Relaxed structures from a DFT study of these cases:
- bis(ethylcyclopentadienyl)ruthenium adsorbed on TiN(111), with a full layer of O in the places of the next N, and H on one O in three
- the reaction O-H* + Ru(EtCp)2 → O-Ru(EtCp)* + EtCpH (Ru(EtCp)2 = bis(ethylcyclopentadienyl)ruthenium) on TiN(111), with a full layer of O in the places of the next N, and H on one O in three

They can include metastable forms and reference structures, such as a clean host or a free molecule. Learned potentials proposed many of the starting structures, and made any amorphous part.

A slab (C14H22N36O24RuTi48), relaxed in r2SCAN+rVV10 with the first 48 atoms held:
145
Lattice="10.3475 0 0 -5.1737 8.9612 0 0 0 32.5" pbc="T T F"
O 1.725 0 6
O 6.898 0 6
O -0.862 1.494 6
O 4.312 1.494 6
O 1.725 2.987 6
O 6.898 2.987 6
O -0.862 4.481 6
O 4.312 4.481 6
O -3.449 5.974 6
O 1.725 5.974 6
O -0.862 7.468 6
O 4.312 7.468 6
Ti 3.449 0 6.95
Ti 8.623 0 6.95
Ti 0.862 1.494 6.95
Ti 6.036 1.494 6.95
Ti -1.725 2.987 6.95
Ti 3.449 2.987 6.95
Ti 0.862 4.481 6.95
Ti 6.036 4.481 6.95
Ti -1.725 5.974 6.95
Ti 3.449 5.974 6.95
Ti -4.312 7.468 6.95
Ti 0.862 7.468 6.95
N 0 0 8.17
N 5.174 0 8.17
N 2.587 1.494 8.17
N 7.761 1.494 8.17
N 0 2.987 8.17
N 5.174 2.987 8.17
N -2.587 4.481 8.17
N 2.587 4.481 8.17
N 0 5.974 8.17
N 5.174 5.974 8.17
N -2.587 7.468 8.17
N 2.587 7.468 8.17
Ti 1.725 0 9.389
Ti 6.898 0 9.389
Ti -0.862 1.494 9.389
Ti 4.312 1.494 9.389
Ti 1.725 2.987 9.389
Ti 6.898 2.987 9.389
Ti -0.862 4.481 9.389
Ti 4.312 4.481 9.389
Ti -3.449 5.974 9.389
Ti 1.725 5.974 9.389
Ti -0.862 7.468 9.389
Ti 4.312 7.468 9.389
N 0.859 1.497 10.612
N 6.034 1.497 10.612
N -1.72 2.987 10.613
N 3.453 2.986 10.612
N 0.859 4.476 10.613
N 6.034 4.477 10.612
N -1.727 5.977 10.612
N 3.446 5.977 10.612
N -4.308 7.468 10.612
N 0.866 7.466 10.612
N -1.727 8.957 10.612
N 3.447 8.957 10.613
Ti 0.001 0 11.836
Ti 2.584 1.492 11.834
Ti 7.759 1.493 11.834
Ti 5.175 2.988 11.846
Ti -2.585 4.479 11.834
Ti 2.586 4.479 11.835
Ti -0.003 5.972 11.836
Ti 5.17 5.974 11.832
Ti -2.587 7.468 11.849
Ti 2.586 7.468 11.848
Ti 0.001 8.96 11.832
Ti 0.001 2.986 11.852
N -0.856 1.503 13.069
N 4.317 1.502 13.065
N 1.71 2.986 13.069
N 6.885 2.984 13.065
N -0.858 4.471 13.071
N 4.315 4.468 13.063
N -3.442 5.983 13.064
N 1.731 5.982 13.067
N -0.875 7.464 13.064
N 4.299 7.467 13.068
N 1.732 8.95 13.066
N -3.445 8.951 13.065
Ti 3.481 0.053 14.24
Ti 3.369 2.986 14.246
Ti 8.544 2.987 14.249
Ti 6.071 4.544 14.235
Ti 0.784 7.467 14.242
Ti 5.968 7.468 14.249
Ti 8.662 0.068 14.251
Ti 0.902 1.423 14.255
Ti 6.076 1.42 14.251
Ti 0.899 4.547 14.255
Ti -1.689 5.912 14.262
Ti 3.49 5.902 14.25
O 2.591 1.492 15.265
O 7.758 1.493 15.269
O 2.587 4.477 15.269
O 7.751 4.479 15.266
O 0.001 5.975 15.273
O 5.171 5.971 15.254
O 0 8.959 15.254
O 5.171 8.958 15.272
O -0.002 2.985 15.392
O 5.173 2.985 15.385
O -2.588 7.468 15.391
O 2.586 7.465 15.385
H 5.176 2.994 16.348
H 2.578 7.462 16.349
H -0.006 2.983 16.357
H -2.588 7.48 16.376
H 3.578 0.559 17.131
H 6.764 5.477 17.11
H -0.196 7.221 17.357
H 5.352 7.765 17.362
H 8.035 3.577 17.633
H 2.305 2.445 17.658
C 6.513 5.967 18.038
C 3.825 0.054 18.052
C 5.76 7.178 18.173
C -0.599 7.801 18.175
H 1.037 1.452 18.372
H -1.043 4.561 18.355
C 1.774 2.231 18.589
C -1.783 3.783 18.565
H -1.263 2.871 18.865
H 1.252 3.139 18.894
Ru -2.593 7.487 19.022
C 6.876 5.505 19.341
C 3.461 0.504 19.358
C -0.49 7.497 19.566
C 5.649 7.469 19.566
C 2.729 1.769 19.686
C 7.608 4.239 19.662
H 6.871 3.446 19.846
H 3.465 2.561 19.876
H 0.017 6.644 19.994
H 5.141 8.317 20.002
C 6.338 6.44 20.284
C -1.176 8.521 20.293
H 2.185 1.63 20.625
H -2.198 4.372 20.604
H 6.444 6.377 21.358
H -1.282 8.574 21.367

A slab (C14H22N36O24RuTi48), relaxed in r2SCAN+rVV10 with the first 48 atoms held:
145
Lattice="10.3475 0 0 -5.1737 8.9612 0 0 0 32.5" pbc="T T F"
O 1.725 0 6
O 6.898 0 6
O -0.862 1.494 6
O 4.312 1.494 6
O 1.725 2.987 6
O 6.898 2.987 6
O -0.862 4.481 6
O 4.312 4.481 6
O -3.449 5.974 6
O 1.725 5.974 6
O -0.862 7.468 6
O 4.312 7.468 6
Ti 3.449 0 6.95
Ti 8.623 0 6.95
Ti 0.862 1.494 6.95
Ti 6.036 1.494 6.95
Ti -1.725 2.987 6.95
Ti 3.449 2.987 6.95
Ti 0.862 4.481 6.95
Ti 6.036 4.481 6.95
Ti -1.725 5.974 6.95
Ti 3.449 5.974 6.95
Ti -4.312 7.468 6.95
Ti 0.862 7.468 6.95
N 0 0 8.17
N 5.174 0 8.17
N 2.587 1.494 8.17
N 7.761 1.494 8.17
N 0 2.987 8.17
N 5.174 2.987 8.17
N -2.587 4.481 8.17
N 2.587 4.481 8.17
N 0 5.974 8.17
N 5.174 5.974 8.17
N -2.587 7.468 8.17
N 2.587 7.468 8.17
Ti 1.725 0 9.389
Ti 6.898 0 9.389
Ti -0.862 1.494 9.389
Ti 4.312 1.494 9.389
Ti 1.725 2.987 9.389
Ti 6.898 2.987 9.389
Ti -0.862 4.481 9.389
Ti 4.312 4.481 9.389
Ti -3.449 5.974 9.389
Ti 1.725 5.974 9.389
Ti -0.862 7.468 9.389
Ti 4.312 7.468 9.389
N 0.86 1.496 10.613
N 6.033 1.496 10.612
N -1.72 2.987 10.612
N 3.453 2.986 10.612
N 0.86 4.477 10.612
N 6.033 4.477 10.612
N -1.726 5.978 10.613
N 3.447 5.977 10.612
N -4.307 7.467 10.612
N 0.866 7.467 10.612
N -1.727 8.957 10.613
N 3.447 8.957 10.611
Ti 2.586 1.492 11.835
Ti 7.76 1.493 11.831
Ti 0.001 2.989 11.848
Ti 5.175 2.986 11.848
Ti 2.587 4.478 11.833
Ti 7.76 4.479 11.833
Ti -0.001 5.975 11.837
Ti 5.172 5.974 11.833
Ti -0.001 8.958 11.835
Ti 5.173 8.958 11.834
Ti -2.588 7.468 11.851
Ti 2.587 7.468 11.85
N -0.857 1.5 13.065
N 4.315 1.503 13.067
N 1.711 2.985 13.066
N 6.885 2.988 13.063
N -0.857 4.47 13.066
N 4.316 4.469 13.066
N -3.443 5.982 13.067
N 1.727 5.984 13.066
N -0.874 7.467 13.072
N 4.299 7.468 13.064
N -3.442 8.949 13.069
N 1.73 8.948 13.066
Ti 6.072 1.427 14.236
Ti 8.543 2.988 14.242
Ti 0.901 4.546 14.246
Ti 6.075 4.547 14.249
Ti 3.48 5.915 14.241
Ti 5.956 7.468 14.246
Ti 3.492 0.067 14.255
Ti 8.66 0.058 14.251
Ti 0.903 1.423 14.25
Ti 3.367 2.987 14.252
Ti -1.684 5.904 14.253
Ti 0.789 7.465 14.263
O 5.177 0.002 15.271
O 2.587 1.491 15.269
O 7.764 1.496 15.258
O 2.586 4.479 15.26
O 7.758 4.477 15.271
O 0.001 5.967 15.273
O 5.175 5.97 15.261
O 5.172 8.958 15.271
O -0.002 2.985 15.375
O 5.172 2.985 15.385
O -2.59 7.466 15.384
O 2.585 7.467 15.393
H -0.038 2.994 16.34
H 5.164 2.965 16.348
H -2.625 7.454 16.347
H 2.568 7.473 16.375
H 6.983 0.483 16.994
H 4.012 5.932 17.128
H 9.682 0.835 17.522
H 1.435 5.217 17.49
H 6.364 6.097 17.637
H -1.711 3.099 17.745
H 5.773 7.741 17.886
C 6.994 0.322 18.058
C 3.5 5.85 18.075
H -0.011 3.172 18.296
C 2.142 5.445 18.274
C 6.287 6.905 18.369
C 9.407 1.209 18.514
C -0.999 2.74 18.495
H -0.242 8.532 18.474
H -3.05 7.223 18.64
C 8.099 0.612 18.923
C 0.726 8.829 18.851
Ru 2.397 7.447 19.129
H -0.158 0.881 19.206
C 4.103 6.077 19.35
H -1.319 3.134 19.463
C 5.534 6.441 19.612
C 1.902 5.405 19.68
H 6.044 5.566 20.034
H 0.971 5.14 20.159
C 1.141 8.839 20.218
C 7.669 0.34 20.26
C 3.107 5.8 20.342
H 5.571 7.214 20.386
H 8.273 0.454 21.149
H 0.545 8.543 21.068
H 3.247 5.877 21.411

A slab (C14H22N36O24RuTi48), relaxed in r2SCAN+rVV10 with the first 48 atoms held:
145
Lattice="10.3475 0 0 -5.1737 8.9612 0 0 0 32.5" pbc="T T F"
O 1.725 0 6
O 6.898 0 6
O -0.862 1.494 6
O 4.312 1.494 6
O 1.725 2.987 6
O 6.898 2.987 6
O -0.862 4.481 6
O 4.312 4.481 6
O -3.449 5.974 6
O 1.725 5.974 6
O -0.862 7.468 6
O 4.312 7.468 6
Ti 3.449 0 6.95
Ti 8.623 0 6.95
Ti 0.862 1.494 6.95
Ti 6.036 1.494 6.95
Ti -1.725 2.987 6.95
Ti 3.449 2.987 6.95
Ti 0.862 4.481 6.95
Ti 6.036 4.481 6.95
Ti -1.725 5.974 6.95
Ti 3.449 5.974 6.95
Ti -4.312 7.468 6.95
Ti 0.862 7.468 6.95
N 0 0 8.17
N 5.174 0 8.17
N 2.587 1.494 8.17
N 7.761 1.494 8.17
N 0 2.987 8.17
N 5.174 2.987 8.17
N -2.587 4.481 8.17
N 2.587 4.481 8.17
N 0 5.974 8.17
N 5.174 5.974 8.17
N -2.587 7.468 8.17
N 2.587 7.468 8.17
Ti 1.725 0 9.389
Ti 6.898 0 9.389
Ti -0.862 1.494 9.389
Ti 4.312 1.494 9.389
Ti 1.725 2.987 9.389
Ti 6.898 2.987 9.389
Ti -0.862 4.481 9.389
Ti 4.312 4.481 9.389
Ti -3.449 5.974 9.389
Ti 1.725 5.974 9.389
Ti -0.862 7.468 9.389
Ti 4.312 7.468 9.389
N 0.859 1.497 10.612
N 6.034 1.497 10.612
N -1.72 2.987 10.613
N 3.453 2.988 10.613
N 0.86 4.476 10.612
N 6.034 4.476 10.612
N -1.726 5.977 10.613
N 3.446 5.977 10.612
N -4.308 7.467 10.612
N 0.866 7.467 10.612
N -1.727 8.957 10.611
N 3.447 8.957 10.611
Ti 2.585 1.492 11.832
Ti 7.76 1.492 11.834
Ti 5.175 2.986 11.848
Ti 2.585 4.479 11.837
Ti 7.76 4.479 11.835
Ti -0.001 5.972 11.835
Ti 5.172 5.972 11.832
Ti -2.588 7.468 11.848
Ti 2.587 7.468 11.85
Ti 0 8.96 11.831
Ti 5.173 8.96 11.833
Ti 0.002 2.989 11.851
N -0.859 1.5 13.068
N 4.315 1.503 13.064
N 1.711 2.987 13.069
N 6.886 2.987 13.067
N -0.855 4.468 13.07
N 4.317 4.47 13.069
N -3.442 5.981 13.066
N 1.73 5.98 13.066
N -0.876 7.466 13.065
N 4.297 7.467 13.065
N -3.442 8.95 13.064
N 1.732 8.951 13.063
Ti 3.488 0.069 14.249
Ti 0.902 1.425 14.243
Ti 6.076 1.426 14.242
Ti 3.368 2.987 14.249
Ti 0.797 7.464 14.235
Ti 5.96 7.464 14.237
Ti 8.655 0.06 14.258
Ti 8.543 2.985 14.25
Ti 6.076 4.55 14.253
Ti 0.902 4.55 14.26
Ti -1.682 5.903 14.252
Ti 3.482 5.913 14.254
O 5.17 0.005 15.257
O 2.586 1.489 15.271
O 7.759 1.49 15.272
O 2.589 4.478 15.273
O 7.759 4.479 15.269
O -0.002 5.977 15.27
O 5.174 5.973 15.26
O 5.175 8.957 15.261
O 0 2.982 15.384
O 5.174 2.986 15.377
O -2.588 7.466 15.384
O 2.58 7.464 15.392
H -0.002 2.943 16.347
H 5.161 2.957 16.342
H -2.598 7.45 16.348
H 2.544 7.449 16.374
H 0.462 7.86 17.039
H 4.619 7.877 17.096
H 3.903 5.304 17.478
H 0.516 1.035 17.593
H 6.785 1.365 17.577
H 4.301 1.613 17.776
H 9.16 1.378 17.89
C 4.441 7.401 18.049
C 0.634 7.766 18.098
C -0.195 1.381 18.347
H 5.104 3.119 18.315
C 4.086 6.031 18.256
C 4.967 2.052 18.526
H 0.206 5.611 18.497
C 6.312 1.319 18.563
H 0.065 2.408 18.621
C 0.464 6.587 18.881
C 0.978 8.851 18.968
Ru 2.52 7.291 19.134
H 6.986 1.824 19.263
C 4.581 8.037 19.321
H 4.456 1.988 19.49
C -0.155 0.485 19.581
C 4.016 5.807 19.664
H 0.869 0.465 19.975
H 3.767 4.875 20.148
C 0.695 6.933 20.247
C 4.315 7.043 20.319
C 1.007 8.328 20.3
H 9.573 0.91 20.377
H 0.65 6.26 21.091
H 1.237 8.894 21.191
H 4.339 7.205 21.387

A slab (C14H22N36O24RuTi48), relaxed in r2SCAN+rVV10 with the first 48 atoms held:
145
Lattice="10.3475 0 0 -5.1737 8.9612 0 0 0 32.5" pbc="T T F"
O 1.725 0 6
O 6.898 0 6
O -0.862 1.494 6
O 4.312 1.494 6
O 1.725 2.987 6
O 6.898 2.987 6
O -0.862 4.481 6
O 4.312 4.481 6
O -3.449 5.974 6
O 1.725 5.974 6
O -0.862 7.468 6
O 4.312 7.468 6
Ti 3.449 0 6.95
Ti 8.623 0 6.95
Ti 0.862 1.494 6.95
Ti 6.036 1.494 6.95
Ti -1.725 2.987 6.95
Ti 3.449 2.987 6.95
Ti 0.862 4.481 6.95
Ti 6.036 4.481 6.95
Ti -1.725 5.974 6.95
Ti 3.449 5.974 6.95
Ti -4.312 7.468 6.95
Ti 0.862 7.468 6.95
N 0 0 8.17
N 5.174 0 8.17
N 2.587 1.494 8.17
N 7.761 1.494 8.17
N 0 2.987 8.17
N 5.174 2.987 8.17
N -2.587 4.481 8.17
N 2.587 4.481 8.17
N 0 5.974 8.17
N 5.174 5.974 8.17
N -2.587 7.468 8.17
N 2.587 7.468 8.17
Ti 1.725 0 9.389
Ti 6.898 0 9.389
Ti -0.862 1.494 9.389
Ti 4.312 1.494 9.389
Ti 1.725 2.987 9.389
Ti 6.898 2.987 9.389
Ti -0.862 4.481 9.389
Ti 4.312 4.481 9.389
Ti -3.449 5.974 9.389
Ti 1.725 5.974 9.389
Ti -0.862 7.468 9.389
Ti 4.312 7.468 9.389
N 0.86 1.497 10.611
N 6.035 1.498 10.613
N -1.721 2.987 10.612
N 3.454 2.987 10.612
N 0.86 4.476 10.611
N 6.034 4.476 10.613
N -1.727 5.976 10.612
N 3.447 5.978 10.612
N -4.308 7.467 10.613
N 0.867 7.467 10.612
N -1.727 8.957 10.612
N 3.446 8.958 10.612
Ti 2.585 1.494 11.832
Ti 7.76 1.494 11.837
Ti 0 2.987 11.849
Ti 2.587 4.479 11.833
Ti 7.761 4.477 11.836
Ti -0.002 5.974 11.832
Ti 5.173 5.972 11.835
Ti -2.587 7.466 11.847
Ti 2.588 7.47 11.849
Ti 0.001 8.96 11.832
Ti 5.174 8.959 11.833
Ti 5.174 2.988 11.85
N -0.86 1.504 13.068
N 4.318 1.503 13.066
N 1.713 2.986 13.062
N 6.889 2.987 13.073
N -0.859 4.466 13.065
N 4.318 4.468 13.068
N -3.446 5.983 13.068
N 1.729 5.982 13.065
N -0.875 7.468 13.063
N 4.298 7.466 13.067
N -3.445 8.949 13.065
N 1.73 8.949 13.068
Ti 3.488 0.065 14.244
Ti 8.662 0.067 14.249
Ti 0.893 1.434 14.241
Ti 3.369 2.988 14.247
Ti 0.895 4.535 14.242
Ti -1.686 5.906 14.241
Ti 3.488 5.903 14.248
Ti 0.78 7.467 14.247
Ti 6.077 1.423 14.252
Ti 8.552 2.985 14.267
Ti 6.075 4.547 14.254
Ti 5.953 7.468 14.252
O 2.589 1.489 15.256
O 7.762 1.487 15.275
O -2.586 4.484 15.272
O 2.586 4.48 15.268
O -0.003 5.974 15.251
O 5.172 5.973 15.269
O -5.174 8.96 15.263
O -0.004 8.959 15.268
O 0.007 2.986 15.396
O 5.171 2.984 15.382
O -2.588 7.467 15.384
O 2.583 7.464 15.386
H 5.143 2.963 16.346
H -2.587 7.454 16.347
H 2.582 7.466 16.349
H 0.047 2.991 16.377
H 1.551 1.232 17.139
H 1.287 5.073 17.143
H -1.398 4.742 17.309
H 9.255 0.947 17.587
H 3.946 1.225 17.556
H 3.49 2.901 17.86
C 0.709 4.981 18.05
C 1.063 1.265 18.101
C -0.708 4.804 18.139
C -0.338 1.11 18.343
C 3.957 2.017 18.307
H 5.001 2.241 18.546
H 2.661 7.323 18.808
H 3.328 4.893 18.965
Ru 0.293 3.085 19.072
C 1.727 1.452 19.354
C 1.25 5.034 19.371
C -1.049 4.744 19.524
C 3.202 1.603 19.567
C 2.67 5.346 19.712
C -0.549 1.194 19.752
C 2.924 6.855 19.761
H 3.61 0.653 19.933
H -2.041 4.612 19.928
H 3.972 7.081 19.963
H 8.85 1.11 20.259
C 0.154 4.888 20.281
C 0.721 1.403 20.374
H 3.371 2.334 20.364
H 2.314 7.33 20.533
H 2.928 4.897 20.676
H 0.898 1.507 21.434
H 0.23 4.89 21.358

A slab (C14H22N36O24RuTi48), relaxed in r2SCAN+rVV10 with the first 48 atoms held:
145
Lattice="10.3475 0 0 -5.1737 8.9612 0 0 0 32.5" pbc="T T F"
O 1.725 0 6
O 6.898 0 6
O -0.862 1.494 6
O 4.312 1.494 6
O 1.725 2.987 6
O 6.898 2.987 6
O -0.862 4.481 6
O 4.312 4.481 6
O -3.449 5.974 6
O 1.725 5.974 6
O -0.862 7.468 6
O 4.312 7.468 6
Ti 3.449 0 6.95
Ti 8.623 0 6.95
Ti 0.862 1.494 6.95
Ti 6.036 1.494 6.95
Ti -1.725 2.987 6.95
Ti 3.449 2.987 6.95
Ti 0.862 4.481 6.95
Ti 6.036 4.481 6.95
Ti -1.725 5.974 6.95
Ti 3.449 5.974 6.95
Ti -4.312 7.468 6.95
Ti 0.862 7.468 6.95
N 0 0 8.17
N 5.174 0 8.17
N 2.587 1.494 8.17
N 7.761 1.494 8.17
N 0 2.987 8.17
N 5.174 2.987 8.17
N -2.587 4.481 8.17
N 2.587 4.481 8.17
N 0 5.974 8.17
N 5.174 5.974 8.17
N -2.587 7.468 8.17
N 2.587 7.468 8.17
Ti 1.725 0 9.389
Ti 6.898 0 9.389
Ti -0.862 1.494 9.389
Ti 4.312 1.494 9.389
Ti 1.725 2.987 9.389
Ti 6.898 2.987 9.389
Ti -0.862 4.481 9.389
Ti 4.312 4.481 9.389
Ti -3.449 5.974 9.389
Ti 1.725 5.974 9.389
Ti -0.862 7.468 9.389
Ti 4.312 7.468 9.389
N 0.86 1.497 10.613
N 6.034 1.497 10.612
N -1.72 2.987 10.612
N 3.453 2.986 10.612
N 0.86 4.476 10.612
N 6.034 4.477 10.612
N -1.727 5.977 10.613
N 3.447 5.977 10.612
N -4.307 7.467 10.612
N 0.866 7.467 10.612
N -1.727 8.957 10.612
N 3.447 8.958 10.612
Ti 2.586 1.494 11.835
Ti 7.761 1.494 11.834
Ti 5.174 2.988 11.849
Ti 2.586 4.477 11.833
Ti 7.761 4.477 11.836
Ti -0.001 5.973 11.834
Ti 5.174 5.974 11.833
Ti -2.587 7.469 11.848
Ti 2.588 7.467 11.847
Ti -5.173 8.958 11.835
Ti 0 8.958 11.832
Ti -0.001 2.987 11.851
N -0.856 1.503 13.069
N 4.314 1.504 13.063
N 1.714 2.985 13.069
N 6.887 2.988 13.066
N -0.857 4.468 13.069
N 4.317 4.467 13.065
N -3.445 5.982 13.069
N 1.728 5.985 13.064
N -0.876 7.465 13.066
N 4.299 7.469 13.065
N -3.444 8.948 13.068
N 1.73 8.949 13.065
Ti 3.487 0.066 14.243
Ti 8.662 0.067 14.25
Ti 6.066 1.436 14.237
Ti 0.9 4.547 14.245
Ti -1.685 5.903 14.25
Ti 3.488 5.909 14.236
Ti 0.902 1.424 14.251
Ti 3.377 2.983 14.26
Ti 8.541 2.987 14.256
Ti 6.07 4.537 14.255
Ti 0.779 7.467 14.251
Ti 5.953 7.465 14.251
O 2.588 1.488 15.273
O 7.762 1.488 15.265
O 2.586 4.483 15.263
O 7.758 4.48 15.273
O 0.002 5.971 15.268
O 5.171 5.972 15.26
O -0.002 8.957 15.254
O 5.172 8.958 15.269
O 0.001 2.986 15.386
O 5.173 2.985 15.391
O -2.588 7.466 15.385
O 2.585 7.465 15.386
H -2.586 7.471 16.348
H 2.589 7.452 16.35
H 0.026 2.995 16.35
H 5.179 2.976 16.375
H 6.509 1.228 17.047
H 3.786 4.719 17.117
H 3.847 0.89 17.425
H 6.438 5.067 17.463
H 1.521 4.269 17.569
H 8.772 0.143 17.897
C 5.99 1.209 17.992
C 4.306 4.724 18.063
C 4.589 1.009 18.201
H 1.913 2.699 18.272
C 5.712 4.918 18.25
C 1.474 3.678 18.486
H 0.424 3.544 18.759
H 8.452 2.376 18.902
C 8.889 0.27 18.977
Ru 5.158 2.949 19.039
H 9.958 0.38 19.175
C 6.631 1.341 19.261
C 3.694 4.549 19.344
C 8.108 1.497 19.457
H 3.371 8.32 19.472
C 4.356 1.011 19.61
C 2.232 4.371 19.616
C 5.978 4.869 19.651
H 1.784 5.359 19.793
H 3.401 0.886 20.099
H 6.945 4.972 20.12
C 5.615 1.212 20.262
C 4.735 4.642 20.324
H 8.316 1.692 20.513
H 2.112 3.812 20.549
H 5.776 1.271 21.329
H 4.6 4.546 21.392

A slab (C14H22N36O24RuTi48), relaxed in r2SCAN+rVV10 with the first 48 atoms held:
145
Lattice="10.3475 0 0 -5.1737 8.9612 0 0 0 32.5" pbc="T T F"
O 1.725 0 6
O 6.898 0 6
O -0.862 1.494 6
O 4.312 1.494 6
O 1.725 2.987 6
O 6.898 2.987 6
O -0.862 4.481 6
O 4.312 4.481 6
O -3.449 5.974 6
O 1.725 5.974 6
O -0.862 7.468 6
O 4.312 7.468 6
Ti 3.449 0 6.95
Ti 8.623 0 6.95
Ti 0.862 1.494 6.95
Ti 6.036 1.494 6.95
Ti -1.725 2.987 6.95
Ti 3.449 2.987 6.95
Ti 0.862 4.481 6.95
Ti 6.036 4.481 6.95
Ti -1.725 5.974 6.95
Ti 3.449 5.974 6.95
Ti -4.312 7.468 6.95
Ti 0.862 7.468 6.95
N 0 0 8.17
N 5.174 0 8.17
N 2.587 1.494 8.17
N 7.761 1.494 8.17
N 0 2.987 8.17
N 5.174 2.987 8.17
N -2.587 4.481 8.17
N 2.587 4.481 8.17
N 0 5.974 8.17
N 5.174 5.974 8.17
N -2.587 7.468 8.17
N 2.587 7.468 8.17
Ti 1.725 0 9.389
Ti 6.898 0 9.389
Ti -0.862 1.494 9.389
Ti 4.312 1.494 9.389
Ti 1.725 2.987 9.389
Ti 6.898 2.987 9.389
Ti -0.862 4.481 9.389
Ti 4.312 4.481 9.389
Ti -3.449 5.974 9.389
Ti 1.725 5.974 9.389
Ti -0.862 7.468 9.389
Ti 4.312 7.468 9.389
N 0.86 1.496 10.612
N 6.033 1.496 10.613
N -1.721 2.987 10.612
N 3.453 2.987 10.612
N 0.86 4.477 10.612
N 6.034 4.477 10.612
N -1.726 5.977 10.612
N 3.447 5.978 10.613
N -4.307 7.467 10.611
N 0.866 7.467 10.613
N -1.726 8.957 10.612
N 3.446 8.956 10.612
Ti 2.587 1.493 11.832
Ti 7.759 1.493 11.833
Ti 0.001 2.986 11.847
Ti 5.174 2.989 11.848
Ti -2.586 4.478 11.832
Ti 2.587 4.479 11.835
Ti -0.001 5.975 11.836
Ti 5.172 5.974 11.833
Ti 0 8.958 11.837
Ti 5.174 8.958 11.832
Ti -2.586 7.468 11.85
Ti 2.585 7.468 11.851
N -0.859 1.504 13.063
N 4.316 1.501 13.069
N 1.712 2.989 13.064
N 6.885 2.983 13.065
N -0.857 4.469 13.067
N 4.315 4.468 13.066
N -3.445 5.984 13.064
N 1.73 5.984 13.07
N -0.874 7.467 13.069
N 4.301 7.466 13.067
N -3.443 8.948 13.064
N 1.729 8.948 13.069
Ti 8.66 0.066 14.243
Ti 0.901 1.429 14.233
Ti 6.073 4.544 14.239
Ti -1.692 5.915 14.247
Ti 3.483 0.056 14.255
Ti 6.075 1.421 14.252
Ti 3.366 2.984 14.251
Ti 8.54 2.987 14.251
Ti 0.901 4.549 14.251
Ti 3.489 5.904 14.251
Ti 0.78 7.466 14.257
Ti 5.964 7.465 14.256
O -0.001 0.003 15.259
O 5.171 0.001 15.274
O 2.584 1.492 15.259
O 7.763 1.491 15.268
O 2.586 4.478 15.267
O 7.758 4.477 15.256
O -0.003 5.969 15.271
O 5.174 5.969 15.269
O -0.001 2.983 15.384
O 5.173 2.987 15.385
O -2.591 7.464 15.395
O 2.59 7.469 15.385
H 0.009 2.975 16.347
H 5.18 2.995 16.348
H 2.613 7.486 16.349
H -2.602 7.455 16.378
H 1.204 0.304 17.095
H 6.37 5.483 17.218
H -1.273 5.589 17.293
H 9.22 0.111 17.531
H 3.871 0.461 17.474
C 1.711 0.284 18.047
C 6.981 5.539 18.106
C -1.938 5.605 18.145
H 4.338 7.467 18.202
C 3.125 0.37 18.25
C 3.965 8.468 18.437
H 2.908 8.403 18.708
Ru -2.773 7.422 19.057
C 1.071 0.173 19.322
C 6.507 5.57 19.452
C -1.539 5.678 19.513
C 9.944 0.12 19.58
C 3.368 0.318 19.656
H 9.582 1.14 19.766
H 5.473 5.531 19.765
H -0.522 5.742 19.867
H 4.334 0.362 20.136
C 2.104 0.201 20.315
C -2.714 5.657 20.334
H 4.595 8.524 20.505
H 1.945 0.143 21.382
C -2.772 5.643 21.829
H 6.641 6.115 22.146
H 7.517 4.6 22.167
H -1.494 7.356 22.166
H -0.654 5.81 22.276
C -1.589 6.323 22.506
H -1.707 6.323 23.59
